Crystal record: Na2Cu2SSe (Amm2)

This crystal was modelled from Cs2Cu2SSe (Amm2; itself a constructed crystal) by replacing Cs by Na.

How was it computed?
We optimised the atoms and lattice with plane-wave r2SCAN in our DFT code, keeping the symmetry. We then ran the hybrid HSE06 (our DFT code) on the result. For comparison we relaxed it with PBEsol (our DFT code).

Computing times, on virtual CPUs of a shared AMD EPYC server
Method | k-points | One run
r2SCAN (our DFT code) | 6×6×6 | 65 s on 1 CPU
PBEsol (our DFT code) | 6×6×6 | 40 s on 1 CPU
r2SCAN+D3(BJ)-ATM (our DFT code) | 6×6×6 | 44 s on 1 CPU
TASK (VASP) | 6×6×6 | not given
HSE06 (our DFT code) | 3×3×3 | 38 s on 1 CPU
HISS+SOC (our DFT code) | 3×3×3 | 2.2 min on 2 CPUs
One run is the wall time to compute the 6-atom cell from scratch, at fixed geometry with those k-points, plus any analysis of its bands, orbitals and charges, which differs between methods.

A machine-learned potential finds that this structure, once disturbed, distorts and gains at least 26 meV per atom. The formation energy's elemental references include the S8 molecule.

Where are the atoms?
data_Na2Cu2SSe
_symmetry_space_group_name_H-M 'Amm2'
_symmetry_Int_Tables_number 38
_cell_length_a 4.746
_cell_length_b 4.215
_cell_length_c 13.698
_cell_angle_alpha 90
_cell_angle_beta 90
_cell_angle_gamma 90
loop_
_atom_site_label
_atom_site_fract_x
_atom_site_fract_y
_atom_site_fract_z
S1 0.5 0 0.5065
Cu1 0.2505 0 0.6371
Se1 0 0 0.7784
Na1 0 0 0.9902
Na2 0.5 0 0.2999

What is known of its stability?
At 0 K, r2SCAN finds a vibration that is very soft or unstable.

What does the calculation predict?
Property | r2SCAN | HSE06 | PBEsol
Band gap (eV) | 1.14 | 1.83 | 0.75
Formation energy (eV/atom) | −0.708 | n/a | −0.552
Volume per atom (Å³) | 22.83 | n/a | 22.61
Harmonic-mean electron mass (m_e) | 0.314 | n/a | 0.276
Harmonic-mean hole mass (m_e) | n/a | n/a | 0.94
Long-wavelength refractive index | 2.37 | n/a | n/a

In r2SCAN the gap is indirect; the valence edge is mainly Cu d and Se p; the conduction edge is mainly Na s and Cu p.